Relaxed structures from a DFT study of a free-standing 1.3 nm thick (110) film of Al3Sc (Pm-3m); 9 atomic layers, both faces Al-terminated

They can include metastable forms, forms that only their symmetry keeps from distorting, and reference structures, such as a clean host or a free molecule. Many lattices were held, and may come from another functional.

A film (14 Al and 4 Sc atoms), relaxed in PBEsol:
18
Lattice="4.0866 0 0 0 5.7793 0 0 0 26.6" pbc="T T F"
Al 2.043 1.405 7.599
Al 2.043 4.374 7.599
Al 0 0 8.773
Sc 0 2.89 8.999
Al 2.043 1.432 10.4
Al 2.043 4.347 10.4
Al 0 2.89 11.834
Sc 0 0 11.862
Al 2.043 1.445 13.3
Al 2.043 4.335 13.3
Sc 0 2.89 14.738
Al 0 0 14.766
Al 2.043 1.457 16.2
Al 2.043 4.322 16.2
Sc 0 0 17.601
Al 0 2.89 17.827
Al 2.043 1.484 19.001
Al 2.043 4.295 19.001

A film (14 Al and 4 Sc atoms), relaxed in r2SCAN:
18
Lattice="4.0866 0 0 0 5.7793 0 0 0 26.6" pbc="T T F"
Al 2.043 1.384 7.572
Al 2.043 4.395 7.572
Al 0 0 8.757
Sc 0 2.89 8.976
Al 2.043 1.429 10.384
Al 2.043 4.35 10.384
Al 0 2.89 11.829
Sc 0 0 11.862
Al 2.043 1.445 13.3
Al 2.043 4.335 13.3
Sc 0 2.89 14.738
Al 0 0 14.771
Al 2.043 1.46 16.216
Al 2.043 4.319 16.216
Sc 0 0 17.624
Al 0 2.89 17.843
Al 2.043 1.505 19.028
Al 2.043 4.274 19.028
